Relaxed structures from a DFT study of interstitial H at the coincidence interface of Al-terminated θ-CuAl2(001) with Ti(0001)

They can include metastable forms and reference structures, such as a clean host or a free molecule. Learned potentials proposed many of the starting structures, and made any amorphous part.

A periodic cell (Al60Cu30HTi60), relaxed in r2SCAN with the first 33 atoms held:
151
Lattice="6.0007 6.0007 0 -12.0015 6.0007 0 -1.7239 -0.3663 21.6312" pbc="T T T"
Cu -4.832 5.656 0.276
Al -7.832 8.625 0.277
Al -4.163 10.399 0.41
Al -1.536 2.36 0.466
Ti 0.922 6.165 18.392
Ti -7.492 8.605 18.368
Ti -3.84 4.972 18.502
Ti -0.301 1.353 18.566
Ti -6.139 2.636 18.611
Ti 3.599 5.186 18.623
Ti -8.747 3.722 18.656
Ti -0.957 4.064 18.813
Ti -9.323 6.45 18.86
Ti -4.796 7.582 18.874
Ti 1.766 3.114 19.14
Ti -6.548 5.341 19.232
Ti -2.065 6.854 19.246
Ti -3.009 1.9 19.301
Ti -5.499 10.45 19.293
Cu -2.578 4.207 20.701
Cu 0.561 7.338 20.675
Cu -8.02 9.751 20.707
Al -4.906 3.702 20.839
Cu -11.01 6.674 20.825
Al 1.985 5.353 20.946
Al -6.831 7.6 20.859
Al -1.377 0.163 21.082
Al -0.518 2.738 21.098
Al -9.131 5.097 21.092
Al -7.426 2.849 21.201
Al -4.099 6.186 21.247
Cu -3.94 8.69 21.194
Al -0.828 5.589 21.53
Cu -3.824 7.815 1.307
Cu -6.863 10.859 1.302
Cu -0.989 4.831 1.383
Cu -10.013 7.788 1.391
Cu 2.039 7.775 1.372
Cu -6.722 4.531 1.488
Al -7.89 6.689 2.377
Al -5.978 8.695 2.455
Al 0.047 2.773 2.636
Al -2.998 3.826 2.564
Al 3.037 3.844 2.564
Al 1.093 5.749 2.636
Al -1.947 6.807 2.576
Al 4.114 6.771 2.614
Al -2.822 9.749 2.601
Al -10.808 5.712 2.661
Al -4.894 5.803 2.725
Al 0.031 8.617 2.713
Cu -6.874 10.747 3.719
Cu -3.893 1.782 3.763
Cu -6.926 4.8 3.848
Cu -0.949 4.795 3.76
Cu -9.889 7.769 3.771
Cu -3.952 7.849 3.766
Al -1.851 2.741 4.934
Al 1.128 3.855 4.949
Al 3.049 5.705 4.921
Al -3.018 5.779 4.928
Al -7.875 8.752 4.935
Al 0.049 0.82 4.954
Al -4.866 3.842 4.976
Al -8.938 5.764 5.015
Al -5.992 6.873 5.012
Al 0.02 6.867 4.952
Al -1.892 8.764 5.026
Al -4.862 9.855 4.973
Cu -3.901 1.78 6.131
Cu -0.957 4.835 6.128
Cu -6.887 10.779 6.142
Cu -9.932 7.805 6.175
Cu -3.948 7.846 6.189
Cu -6.904 4.789 6.25
Al -1.818 0.826 7.193
Al 1.186 5.676 7.231
Al -1.905 6.918 7.214
Al -0.002 2.818 7.279
Al 3.134 3.755 7.329
Al -3.04 3.905 7.256
Al -5.88 2.738 7.356
Al -10.873 5.785 7.403
Al -4.934 5.848 7.37
Al -7.87 6.853 7.392
Al -5.959 8.768 7.405
Al -2.91 9.839 7.481
Cu -3.734 1.724 8.511
Cu -1.044 5.008 8.518
Cu -9.987 7.854 8.63
Cu -6.888 10.823 8.623
Cu -6.837 4.712 8.729
Cu -3.898 7.85 8.681
Al -0.388 1.171 9.511
Al 2.954 5.403 9.501
Al -1.482 8.214 9.556
Al -3.433 5.673 9.678
Al -8.938 5.792 9.682
Al -4.826 9.955 9.701
Al -2.183 3.255 9.766
Al 0.624 3.688 9.787
Al 0.577 6.466 9.759
Al -5.972 6.858 9.823
Al -7.968 8.838 9.897
Al -4.994 3.31 9.962
Ti -3.316 1.37 11.351
Ti -1.365 5.492 11.372
Ti -10.312 7.727 11.409
Ti -7.098 4.286 11.49
Ti -3.24 8.122 11.527
Ti -6.836 11.451 11.464
Ti 1.443 4.956 11.924
Ti -7.841 6.88 11.88
Ti -5.942 8.809 11.908
Ti -0.86 2.46 12.058
Ti -3.448 3.941 12.083
Ti -9.839 4.864 12.142
Ti -0.045 7.636 12.087
H 3.366 5.39 12.17
Ti -4.845 6.092 12.34
Ti -8.424 9.468 12.554
Ti -2.086 6.978 13.903
Ti -5.608 3.424 14.013
Ti -0.994 4.495 14.007
Ti 3.789 5.72 14.023
Ti -3.153 2.223 14.095
Ti 1.417 3.313 14.13
Ti -6.853 5.766 14.146
Ti -9.429 6.861 14.073
Ti -5.764 10.56 14.076
Ti -8.341 3.625 14.172
Ti -4.494 8.111 14.159
Ti 1.131 6.073 14.369
Ti -0.069 1.178 14.485
Ti -7.156 8.319 14.61
Ti -3.581 4.894 14.686
Ti -0.288 7.554 16.015
Ti -8.688 9.926 16.12
Ti -9.851 5.038 16.2
Ti -1.468 2.739 16.35
Ti -5.102 6.347 16.363
Ti -3.045 0.595 16.508
Ti -6.675 4.153 16.56
Ti 0.717 4.226 16.62
Ti -1.742 5.423 16.632
Ti -10.226 7.712 16.635
Ti -4.161 3.008 16.683
Ti -12.518 5.409 16.676
Ti -7.729 6.571 16.662
Ti -2.907 7.893 16.686
Ti -5.394 9 16.668

A slab (Al60Cu30HTi60, net moment 6.9 μB), relaxed in r2SCAN with the first 33 atoms held:
151
Lattice="6.0007 6.0007 0 -12.0015 6.0007 0 0 0 32.61" pbc="T T F"
Ti -7.492 8.605 13.248
Ti 0.922 6.165 13.272
Ti -0.301 1.353 13.446
Ti -3.84 4.972 13.382
Ti 3.599 5.186 13.503
Ti -0.138 8.637 13.491
Ti -2.746 9.723 13.536
Ti -0.957 4.064 13.693
Ti -9.323 6.45 13.74
Ti -4.796 7.582 13.754
Ti 1.766 3.114 14.02
Ti -6.548 5.341 14.112
Ti -2.065 6.854 14.126
Ti -3.009 1.9 14.181
Ti -5.499 10.45 14.173
Cu -2.578 4.207 15.581
Cu 0.561 7.338 15.555
Cu -8.02 9.751 15.587
Al -4.906 3.702 15.719
Cu -11.01 6.674 15.705
Al -6.831 7.6 15.739
Al 1.985 5.353 15.826
Al -0.518 2.738 15.978
Al -9.131 5.097 15.972
Al 4.624 6.164 15.962
Al -4.099 6.186 16.127
Cu -3.94 8.69 16.074
Al -1.425 8.85 16.081
Al -0.828 5.589 16.41
Cu -6.556 5.29 16.787
Al -9.556 8.259 16.788
Al -5.887 10.033 16.922
Al -3.26 1.994 16.977
H -0.585 5.924 5.664
Ti 0.608 4.692 6.623
Ti 1.289 1.799 6.696
Ti -4.182 3.478 6.723
Ti -7.073 4.225 6.654
Ti -2.236 5.427 6.683
Ti 5.417 5.878 6.705
Ti 2.495 6.619 6.674
Ti -7.846 7.093 6.721
Ti -3.008 8.287 6.737
Ti -5.914 9.016 6.72
Ti -1.346 2.506 7.03
Ti -9.75 4.92 7.005
Ti -0.195 7.285 6.99
Ti 3.453 3.729 7.076
Ti -4.96 6.147 7.117
Ti -5.835 3.267 8.897
Ti 1.524 3.361 8.92
Ti -1.024 4.433 8.909
Ti 3.796 5.655 8.891
Ti -9.441 6.825 8.939
Ti -3.265 2.202 8.957
Ti -6.873 5.788 8.963
Ti -2.095 6.989 8.965
Ti -4.619 8.058 8.972
Ti -5.652 10.605 8.959
Ti 1.118 6.035 9.141
Ti -7.275 8.444 9.245
Ti -2.514 9.686 9.207
Ti -0.119 1.277 9.264
Ti -3.693 4.856 9.269
Ti -0.295 7.47 11
Ti 3.28 3.895 11.059
Ti -5.099 6.305 11.207
Ti -1.527 2.692 11.259
Ti -9.899 5.058 11.265
Ti -6.743 4.157 11.434
Ti 0.66 4.23 11.444
Ti 2.891 6.587 11.369
Ti 1.719 1.72 11.479
Ti -4.202 3.045 11.513
Ti -1.855 5.365 11.456
Ti 5.438 5.45 11.503
Ti -7.747 6.636 11.47
Ti -5.473 8.977 11.47
Ti -2.946 7.872 11.582
Cu 3.398 4.487 17.821
Cu -5.543 7.425 17.824
Cu 0.266 1.408 17.89
Cu -2.715 4.456 17.905
Cu 0.332 7.377 17.901
Cu -2.448 10.141 17.983
Al -9.604 6.313 18.861
Al -7.692 8.318 18.951
Al -1.661 2.409 19.135
Al -4.707 3.425 19.105
Al 1.291 3.476 19.062
Al -3.662 6.419 19.105
Al 2.391 6.408 19.146
Al -4.552 9.359 19.105
Al -6.598 5.392 19.227
Al -0.645 5.374 19.163
Al -1.685 8.232 19.221
Al -6.548 11.337 19.164
Cu 3.378 4.375 20.234
Cu 0.384 1.389 20.256
Cu -8.647 4.41 20.325
Cu -2.673 4.399 20.296
Cu -5.668 7.442 20.277
Cu 0.376 7.394 20.309
Al -9.617 8.376 21.445
Al -3.599 2.358 21.491
Al -6.6 3.446 21.512
Al -0.606 3.459 21.48
Al 1.302 5.346 21.485
Al -10.675 5.37 21.466
Al -4.714 5.376 21.483
Al -1.692 6.448 21.504
Al 4.311 6.445 21.463
Al -7.715 6.472 21.501
Al -3.604 8.348 21.523
Al -6.612 9.448 21.462
Cu 0.347 1.404 22.658
Cu -8.653 4.406 22.709
Cu -2.663 4.415 22.687
Cu 3.351 4.413 22.66
Cu -5.66 7.416 22.694
Cu 0.354 7.404 22.711
Al -1.71 2.351 23.833
Al 1.305 3.451 23.832
Al -7.713 8.369 23.849
Al -6.6 11.353 23.832
Al -4.712 3.466 23.863
Al -6.604 5.37 23.868
Al -0.597 5.351 23.86
Al -9.604 6.467 23.851
Al -3.6 6.474 23.857
Al 2.403 6.452 23.854
Al -1.697 8.359 23.884
Al -4.709 9.467 23.868
Cu 0.347 1.405 25.114
Cu -2.656 4.41 25.133
Cu 3.345 4.41 25.132
Cu -8.657 4.411 25.167
Cu -5.662 7.423 25.155
Cu 0.354 7.406 25.168
Al -3.547 2.317 26.078
Al -6.551 3.514 26.1
Al -0.584 3.47 26.078
Al 1.256 5.298 26.08
Al -4.722 5.353 26.1
Al -7.755 6.513 26.092
Al -1.733 6.477 26.104
Al 4.283 6.48 26.08
Al -9.598 8.347 26.1
Al -3.569 8.315 26.1
Al -6.582 9.51 26.092
Al -4.742 11.338 26.091

A slab (Al60Cu30HTi60, net moment 9.6 μB), relaxed in r2SCAN with the first 33 atoms held:
151
Lattice="6.0007 6.0007 0 -12.0015 6.0007 0 0 0 32.61" pbc="T T F"
Ti -7.492 8.605 13.248
Ti 0.922 6.165 13.272
Ti -0.301 1.353 13.446
Ti -3.84 4.972 13.382
Ti 3.599 5.186 13.503
Ti -0.138 8.637 13.491
Ti -2.746 9.723 13.536
Ti -0.957 4.064 13.693
Ti -9.323 6.45 13.74
Ti -4.796 7.582 13.754
Ti 1.766 3.114 14.02
Ti -6.548 5.341 14.112
Ti -2.065 6.854 14.126
Ti -3.009 1.9 14.181
Ti -5.499 10.45 14.173
Cu -2.578 4.207 15.581
Cu 0.561 7.338 15.555
Cu -8.02 9.751 15.587
Al -4.906 3.702 15.719
Cu -11.01 6.674 15.705
Al -6.831 7.6 15.739
Al 1.985 5.353 15.826
Al -0.518 2.738 15.978
Al -9.131 5.097 15.972
Al 4.624 6.164 15.962
Al -4.099 6.186 16.127
Cu -3.94 8.69 16.074
Al -1.425 8.85 16.081
Al -0.828 5.589 16.41
Cu -6.556 5.29 16.787
Al -9.556 8.259 16.788
Al -5.887 10.033 16.922
Al -3.26 1.994 16.977
H -4.683 7.676 5.702
Ti 2.502 6.642 6.645
Ti 1.273 1.754 6.699
Ti -4.237 3.498 6.688
Ti -7.109 4.215 6.656
Ti 0.574 4.667 6.671
Ti -2.298 5.374 6.713
Ti 5.39 5.819 6.655
Ti -7.929 7.09 6.692
Ti -3.098 8.272 6.704
Ti -5.865 8.876 6.723
Ti -1.354 2.502 6.986
Ti -9.745 4.943 6.99
Ti -4.895 6.2 6.972
Ti 3.452 3.741 7.103
Ti -0.182 7.352 7.101
Ti -3.267 2.226 8.928
Ti -5.819 3.285 8.92
Ti 1.519 3.349 8.922
Ti -1.034 4.418 8.927
Ti 3.799 5.668 8.895
Ti -6.833 5.824 8.883
Ti -5.649 10.598 8.932
Ti -9.434 6.814 8.962
Ti -2.097 6.987 8.953
Ti -4.613 8.031 9.018
Ti 1.125 6.027 9.15
Ti -0.125 1.272 9.233
Ti -7.28 8.458 9.245
Ti -2.501 9.688 9.174
Ti -3.713 4.886 9.281
Ti -0.297 7.474 10.992
Ti 3.273 3.901 11.053
Ti -1.528 2.684 11.26
Ti -9.905 5.044 11.259
Ti -5.115 6.297 11.254
Ti -6.752 4.159 11.427
Ti -7.755 6.637 11.448
Ti 2.888 6.592 11.367
Ti 1.714 1.715 11.481
Ti -4.203 3.053 11.502
Ti 0.656 4.225 11.451
Ti -1.855 5.366 11.461
Ti 5.435 5.455 11.488
Ti -5.485 8.98 11.481
Ti -2.951 7.878 11.572
Cu 3.398 4.487 17.821
Cu -5.543 7.425 17.824
Cu 0.266 1.408 17.89
Cu -2.715 4.455 17.905
Cu 0.334 7.375 17.902
Cu -2.448 10.141 17.983
Al -9.604 6.312 18.861
Al -7.691 8.318 18.951
Al -1.661 2.409 19.135
Al -4.707 3.424 19.105
Al 1.292 3.475 19.063
Al -3.661 6.418 19.105
Al 2.392 6.407 19.147
Al -4.551 9.359 19.105
Al -6.597 5.391 19.228
Al -0.645 5.373 19.163
Al -1.684 8.232 19.22
Al -6.547 11.336 19.164
Cu 3.378 4.374 20.234
Cu 0.384 1.389 20.256
Cu -8.647 4.409 20.324
Cu -2.673 4.399 20.297
Cu -5.668 7.442 20.277
Cu 0.377 7.393 20.309
Al -9.616 8.375 21.445
Al -3.598 2.357 21.491
Al -6.6 3.445 21.512
Al -0.606 3.459 21.48
Al 1.303 5.345 21.485
Al -10.674 5.37 21.466
Al -4.713 5.375 21.483
Al -1.692 6.447 21.504
Al 4.312 6.445 21.463
Al -7.714 6.471 21.501
Al -3.604 8.347 21.523
Al -6.611 9.447 21.462
Cu 0.348 1.403 22.658
Cu -8.652 4.405 22.708
Cu -2.663 4.414 22.687
Cu 3.352 4.412 22.66
Cu -5.659 7.416 22.694
Cu 0.355 7.403 22.711
Al -1.71 2.35 23.833
Al 1.306 3.45 23.832
Al -7.712 8.368 23.849
Al -6.6 11.352 23.832
Al -4.711 3.465 23.863
Al -6.603 5.369 23.868
Al -0.596 5.35 23.86
Al -9.603 6.466 23.851
Al -3.6 6.474 23.857
Al 2.404 6.452 23.854
Al -1.697 8.359 23.883
Al -4.708 9.466 23.867
Cu 0.348 1.404 25.114
Cu -2.655 4.409 25.134
Cu 3.345 4.409 25.132
Cu -8.656 4.41 25.166
Cu -5.661 7.422 25.154
Cu 0.354 7.405 25.168
Al -3.546 2.316 26.078
Al -6.551 3.513 26.101
Al -0.583 3.469 26.079
Al 1.257 5.297 26.08
Al -4.722 5.352 26.1
Al -7.754 6.512 26.092
Al -1.733 6.477 26.104
Al 4.284 6.479 26.08
Al -9.597 8.346 26.1
Al -3.569 8.315 26.1
Al -6.582 9.509 26.092
Al -4.741 11.336 26.09

A slab (Al60Cu30HTi60, net moment 5.9 μB), relaxed in r2SCAN with the first 33 atoms held:
151
Lattice="6.0007 6.0007 0 -12.0015 6.0007 0 0 0 32.61" pbc="T T F"
Ti -7.492 8.605 13.248
Ti 0.922 6.165 13.272
Ti -0.301 1.353 13.446
Ti -3.84 4.972 13.382
Ti 3.599 5.186 13.503
Ti -0.138 8.637 13.491
Ti -2.746 9.723 13.536
Ti -0.957 4.064 13.693
Ti -9.323 6.45 13.74
Ti -4.796 7.582 13.754
Ti 1.766 3.114 14.02
Ti -6.548 5.341 14.112
Ti -2.065 6.854 14.126
Ti -3.009 1.9 14.181
Ti -5.499 10.45 14.173
Cu -2.578 4.207 15.581
Cu 0.561 7.338 15.555
Cu -8.02 9.751 15.587
Al -4.906 3.702 15.719
Cu -11.01 6.674 15.705
Al -6.831 7.6 15.739
Al 1.985 5.353 15.826
Al -0.518 2.738 15.978
Al -9.131 5.097 15.972
Al 4.624 6.164 15.962
Al -4.099 6.186 16.127
Cu -3.94 8.69 16.074
Al -1.425 8.85 16.081
Al -0.828 5.589 16.41
Cu -6.556 5.29 16.787
Al -9.556 8.259 16.788
Al -5.887 10.033 16.922
Al -3.26 1.994 16.977
H -4.25 9.525 5.682
Ti -2.127 5.575 6.483
Ti -7.033 4.182 6.646
Ti 2.475 6.778 6.637
Ti 1.306 1.781 6.714
Ti 0.705 4.701 6.699
Ti 5.398 5.889 6.701
Ti -7.885 7.078 6.69
Ti -3.053 8.288 6.651
Ti -5.866 8.984 6.731
Ti -3.985 3.596 6.799
Ti -1.339 2.504 7.045
Ti -9.758 4.908 6.969
Ti 3.446 3.721 7.103
Ti -0.148 7.324 7.087
Ti -4.865 6.175 7.182
Ti -5.756 3.295 8.912
Ti -1.036 4.47 8.868
Ti 3.778 5.665 8.86
Ti -6.848 5.797 8.933
Ti -2.107 7.001 8.945
Ti -5.665 10.612 8.948
Ti -3.251 2.19 9.021
Ti 1.505 3.339 8.954
Ti -9.428 6.822 8.951
Ti -4.584 8.095 9.002
Ti 1.139 6.016 9.185
Ti -7.254 8.434 9.238
Ti -2.461 9.687 9.158
Ti -0.116 1.262 9.275
Ti -3.651 4.851 9.362
Ti 3.295 3.896 11.036
Ti -0.286 7.494 10.979
Ti -1.504 2.718 11.237
Ti -9.883 5.044 11.232
Ti -5.097 6.321 11.205
Ti -6.724 4.166 11.437
Ti 2.922 6.585 11.38
Ti 0.682 4.219 11.472
Ti -1.817 5.384 11.462
Ti -7.739 6.632 11.464
Ti -10.268 7.71 11.488
Ti -5.468 8.984 11.484
Ti -6.546 11.444 11.511
Ti -4.188 3.029 11.555
Ti -2.937 7.885 11.578
Cu 3.398 4.487 17.821
Cu -5.543 7.426 17.824
Cu 0.266 1.408 17.89
Cu -2.715 4.455 17.905
Cu 0.332 7.376 17.902
Cu -2.448 10.141 17.983
Al -9.605 6.312 18.861
Al -7.692 8.318 18.951
Al -1.661 2.409 19.135
Al -4.707 3.425 19.104
Al 1.291 3.476 19.062
Al -3.662 6.418 19.105
Al 2.391 6.408 19.147
Al -4.552 9.36 19.105
Al -6.598 5.392 19.227
Al -0.645 5.373 19.163
Al -1.685 8.232 19.221
Al -6.548 11.337 19.164
Cu 3.378 4.375 20.234
Cu 0.384 1.389 20.256
Cu -8.647 4.409 20.325
Cu -2.674 4.399 20.296
Cu -5.668 7.442 20.277
Cu 0.376 7.394 20.309
Al -9.617 8.375 21.445
Al -3.599 2.358 21.491
Al -6.6 3.445 21.512
Al -0.606 3.459 21.48
Al 1.302 5.345 21.486
Al -10.675 5.37 21.466
Al -4.714 5.376 21.483
Al -1.692 6.448 21.504
Al 4.311 6.445 21.463
Al -7.715 6.472 21.502
Al -3.604 8.348 21.523
Al -6.612 9.448 21.462
Cu 0.347 1.404 22.658
Cu -8.653 4.406 22.709
Cu -2.663 4.415 22.687
Cu 3.351 4.413 22.66
Cu -5.659 7.416 22.694
Cu 0.354 7.404 22.711
Al -1.71 2.351 23.833
Al 1.305 3.451 23.832
Al -7.713 8.369 23.85
Al -6.6 11.353 23.832
Al -4.712 3.466 23.863
Al -6.603 5.37 23.869
Al -0.597 5.351 23.86
Al -9.604 6.466 23.851
Al -3.6 6.474 23.857
Al 2.403 6.452 23.854
Al -1.697 8.359 23.884
Al -4.709 9.467 23.868
Cu 0.348 1.405 25.114
Cu -2.656 4.409 25.133
Cu 3.345 4.41 25.131
Cu -8.657 4.411 25.167
Cu -5.662 7.423 25.154
Cu 0.354 7.406 25.168
Al -3.547 2.316 26.078
Al -6.551 3.515 26.1
Al -0.584 3.47 26.078
Al 1.256 5.298 26.081
Al -4.721 5.354 26.1
Al -7.754 6.513 26.092
Al -1.733 6.477 26.104
Al 4.284 6.48 26.08
Al -9.598 8.347 26.1
Al -3.569 8.315 26.1
Al -6.583 9.51 26.093
Al -4.741 11.337 26.091

A slab (Al60Cu30HTi60, net moment 6.5 μB), relaxed in r2SCAN with the first 33 atoms held:
151
Lattice="6.0007 6.0007 0 -12.0015 6.0007 0 0 0 32.61" pbc="T T F"
Ti -7.492 8.605 13.248
Ti 0.922 6.165 13.272
Ti -0.301 1.353 13.446
Ti -3.84 4.972 13.382
Ti 3.599 5.186 13.503
Ti -0.138 8.637 13.491
Ti -2.746 9.723 13.536
Ti -0.957 4.064 13.693
Ti -9.323 6.45 13.74
Ti -4.796 7.582 13.754
Ti 1.766 3.114 14.02
Ti -6.548 5.341 14.112
Ti -2.065 6.854 14.126
Ti -3.009 1.9 14.181
Ti -5.499 10.45 14.173
Cu -2.578 4.207 15.581
Cu 0.561 7.338 15.555
Cu -8.02 9.751 15.587
Al -4.906 3.702 15.719
Cu -11.01 6.674 15.705
Al -6.831 7.6 15.739
Al 1.985 5.353 15.826
Al -0.518 2.738 15.978
Al -9.131 5.097 15.972
Al 4.624 6.164 15.962
Al -4.099 6.186 16.127
Cu -3.94 8.69 16.074
Al -1.425 8.85 16.081
Al -0.828 5.589 16.41
Cu -6.556 5.29 16.787
Al -9.556 8.259 16.788
Al -5.887 10.033 16.922
Al -3.26 1.994 16.977
Ti -2.152 5.58 6.5
Ti -7.037 4.196 6.624
Ti 2.475 6.779 6.648
Ti 1.297 1.8 6.702
Ti 0.706 4.708 6.694
Ti 5.409 5.876 6.682
Ti -7.884 7.081 6.691
Ti -3.025 8.298 6.705
Ti -5.913 8.976 6.737
Ti -3.99 3.596 6.789
Ti -1.343 2.506 7.038
Ti -9.73 4.928 7.021
Ti 3.449 3.722 7.108
Ti -0.164 7.313 7.094
Ti -4.893 6.174 7.16
Ti -5.764 3.295 8.896
Ti -1.036 4.47 8.864
Ti 3.781 5.667 8.858
Ti -6.858 5.791 8.934
Ti -5.67 10.605 8.95
Ti -3.254 2.195 9.021
Ti 1.502 3.341 8.954
Ti -9.433 6.826 8.951
Ti -2.109 6.993 8.965
Ti -4.59 8.092 8.998
Ti 1.139 6.019 9.184
Ti -2.458 9.676 9.191
Ti -0.116 1.258 9.264
Ti -3.658 4.854 9.347
Ti -7.258 8.429 9.25
Ti 3.292 3.898 11.038
Ti -0.284 7.497 10.979
Ti -1.503 2.715 11.235
Ti -9.889 5.05 11.233
Ti -5.097 6.322 11.203
Ti -6.717 4.165 11.437
Ti 2.921 6.586 11.38
Ti 0.679 4.22 11.469
Ti -1.819 5.38 11.46
Ti -7.74 6.628 11.468
Ti -10.269 7.713 11.486
Ti -5.464 8.985 11.486
Ti -6.55 11.444 11.508
Ti -4.186 3.031 11.551
Ti -2.936 7.879 11.587
Cu 3.396 4.485 17.824
Cu -5.546 7.429 17.827
Cu 0.262 1.407 17.884
Cu -2.727 4.46 17.898
Cu 0.327 7.382 17.903
Cu -2.448 10.141 17.986
Al -9.61 6.309 18.861
Al -7.696 8.319 18.964
Al -1.664 2.41 19.136
Al -4.713 3.427 19.106
Al 1.293 3.475 19.064
Al -3.665 6.423 19.107
Al 2.386 6.408 19.145
Al -4.55 9.36 19.11
Al -6.605 5.403 19.231
Al -0.652 5.38 19.162
Al -1.684 8.235 19.232
Al -6.55 11.335 19.165
Cu 0.386 1.387 20.245
Cu 3.377 4.379 20.244
Cu -8.645 4.41 20.333
Cu -2.681 4.402 20.285
Cu -5.671 7.449 20.287
Cu 0.377 7.395 20.318
Al -9.618 8.376 21.448
Al -3.595 2.358 21.492
Al -6.599 3.445 21.529
Al -0.611 3.459 21.479
Al -10.674 5.372 21.474
Al -4.717 5.38 21.489
Al 1.307 5.353 21.5
Al -7.711 6.473 21.519
Al -1.696 6.45 21.507
Al 4.31 6.452 21.467
Al -3.608 8.356 21.538
Al -6.615 9.454 21.48
Cu 0.347 1.407 22.644
Cu -8.648 4.41 22.723
Cu -2.663 4.418 22.672
Cu 3.349 4.427 22.677
Cu -5.659 7.425 22.709
Cu 0.367 7.406 22.726
Al -1.708 2.355 23.845
Al 1.307 3.468 23.809
Al -0.577 5.354 23.834
Al -9.607 6.48 23.848
Al -6.601 11.37 23.832
Al -4.696 3.469 23.86
Al -6.598 5.38 23.889
Al 2.377 6.43 23.936
Al -3.59 6.474 23.854
Al -7.717 8.387 23.868
Al -1.68 8.357 23.903
Al -4.703 9.475 23.89
Cu 0.345 1.433 25.1
Cu -2.625 4.41 25.116
Cu -8.65 4.409 25.188
Cu 3.331 4.43 25.151
Cu -5.665 7.432 25.178
Cu 0.375 7.399 25.185
Al -0.427 3.624 26.015
Al -3.522 2.345 26.086
Al 2.355 2.404 26.13
Al -6.517 3.527 26.105
Al -10.734 5.378 26.104
Al -4.677 5.364 26.114
Al -1.672 6.431 26.133
Al 4.309 6.497 26.092
Al -7.803 6.554 26.087
Al -3.527 8.269 26.095
Al -6.576 9.546 26.099
Al 1.463 5.51 26.522
H 1.756 5.776 28.072

A slab (Al60Cu30HTi60, net moment 5.5 μB), relaxed in r2SCAN with the first 33 atoms held:
151
Lattice="6.0007 6.0007 0 -12.0015 6.0007 0 0 0 32.61" pbc="T T F"
Ti -7.492 8.605 13.248
Ti 0.922 6.165 13.272
Ti -0.301 1.353 13.446
Ti -3.84 4.972 13.382
Ti 3.599 5.186 13.503
Ti -0.138 8.637 13.491
Ti -2.746 9.723 13.536
Ti -0.957 4.064 13.693
Ti -9.323 6.45 13.74
Ti -4.796 7.582 13.754
Ti 1.766 3.114 14.02
Ti -6.548 5.341 14.112
Ti -2.065 6.854 14.126
Ti -3.009 1.9 14.181
Ti -5.499 10.45 14.173
Cu -2.578 4.207 15.581
Cu 0.561 7.338 15.555
Cu -8.02 9.751 15.587
Al -4.906 3.702 15.719
Cu -11.01 6.674 15.705
Al -6.831 7.6 15.739
Al 1.985 5.353 15.826
Al -0.518 2.738 15.978
Al -9.131 5.097 15.972
Al 4.624 6.164 15.962
Al -4.099 6.186 16.127
Cu -3.94 8.69 16.074
Al -1.425 8.85 16.081
Al -0.828 5.589 16.41
Cu -6.556 5.29 16.787
Al -9.556 8.259 16.788
Al -5.887 10.033 16.922
Al -3.26 1.994 16.977
H -1.651 7.144 5.705
Ti -7.082 4.312 6.646
Ti -2.249 5.513 6.647
Ti 2.506 6.633 6.642
Ti 1.317 1.787 6.665
Ti -4.152 3.507 6.716
Ti 0.6 4.649 6.668
Ti 5.458 5.897 6.699
Ti -7.768 7.116 6.734
Ti -2.93 8.255 6.705
Ti -5.899 9.083 6.712
Ti -1.371 2.5 6.996
Ti -9.735 4.91 7.012
Ti -0.226 7.313 7.041
Ti 3.451 3.717 7.092
Ti -4.961 6.147 7.129
Ti -5.831 3.272 8.881
Ti 1.522 3.351 8.931
Ti -1.052 4.423 8.895
Ti 3.806 5.662 8.882
Ti -9.423 6.828 8.92
Ti -4.616 8.064 8.939
Ti -3.277 2.184 8.956
Ti -6.87 5.781 8.989
Ti -2.115 6.958 9.012
Ti -5.636 10.614 8.977
Ti 1.123 6.014 9.147
Ti -0.113 1.288 9.236
Ti -2.501 9.656 9.207
Ti -3.699 4.832 9.326
Ti -7.262 8.45 9.251
Ti -0.284 7.477 10.99
Ti 3.285 3.899 11.053
Ti -1.523 2.686 11.25
Ti -9.882 5.062 11.25
Ti -5.092 6.319 11.215
Ti -6.73 4.159 11.438
Ti 2.898 6.579 11.364
Ti -4.196 3.031 11.527
Ti 0.663 4.22 11.451
Ti -1.841 5.361 11.463
Ti 5.447 5.455 11.505
Ti -7.74 6.639 11.478
Ti -10.279 7.717 11.47
Ti -5.462 8.986 11.468
Ti -2.936 7.872 11.594
Cu 3.398 4.487 17.821
Cu -5.543 7.425 17.824
Cu 0.266 1.408 17.89
Cu -2.716 4.455 17.905
Cu 0.332 7.377 17.901
Cu -2.448 10.141 17.983
Al -9.604 6.313 18.861
Al -7.692 8.318 18.951
Al -1.661 2.409 19.135
Al -4.707 3.424 19.104
Al 1.291 3.476 19.062
Al -3.661 6.418 19.105
Al 2.391 6.408 19.146
Al -4.551 9.359 19.105
Al -6.598 5.391 19.228
Al -0.645 5.373 19.163
Al -1.684 8.232 19.221
Al -6.548 11.336 19.164
Cu 3.378 4.375 20.234
Cu 0.384 1.389 20.256
Cu -8.647 4.409 20.325
Cu -2.673 4.399 20.297
Cu -5.668 7.442 20.277
Cu 0.376 7.394 20.309
Al -9.617 8.375 21.445
Al -3.599 2.358 21.491
Al -6.6 3.445 21.512
Al -0.606 3.459 21.48
Al 1.302 5.345 21.485
Al -10.675 5.37 21.466
Al -4.714 5.375 21.483
Al -1.692 6.447 21.504
Al 4.311 6.445 21.463
Al -7.715 6.472 21.502
Al -3.604 8.347 21.523
Al -6.612 9.448 21.462
Cu 0.347 1.404 22.658
Cu -8.653 4.405 22.708
Cu -2.663 4.415 22.687
Cu 3.351 4.413 22.66
Cu -5.659 7.416 22.694
Cu 0.354 7.403 22.711
Al -1.71 2.351 23.833
Al 1.305 3.451 23.832
Al -7.713 8.369 23.85
Al -6.6 11.352 23.832
Al -4.712 3.465 23.863
Al -6.604 5.37 23.868
Al -0.597 5.351 23.86
Al -9.604 6.466 23.851
Al -3.6 6.474 23.857
Al 2.403 6.452 23.854
Al -1.697 8.359 23.884
Al -4.709 9.466 23.868
Cu 0.348 1.405 25.114
Cu -2.656 4.409 25.133
Cu 3.345 4.41 25.131
Cu -8.657 4.411 25.166
Cu -5.662 7.423 25.155
Cu 0.354 7.406 25.168
Al -3.547 2.316 26.078
Al -6.551 3.514 26.101
Al -0.584 3.47 26.078
Al 1.256 5.298 26.08
Al -4.722 5.352 26.1
Al -7.755 6.513 26.092
Al -1.733 6.477 26.104
Al 4.284 6.479 26.08
Al -9.598 8.347 26.1
Al -3.569 8.315 26.1
Al -6.582 9.51 26.092
Al -4.741 11.337 26.091
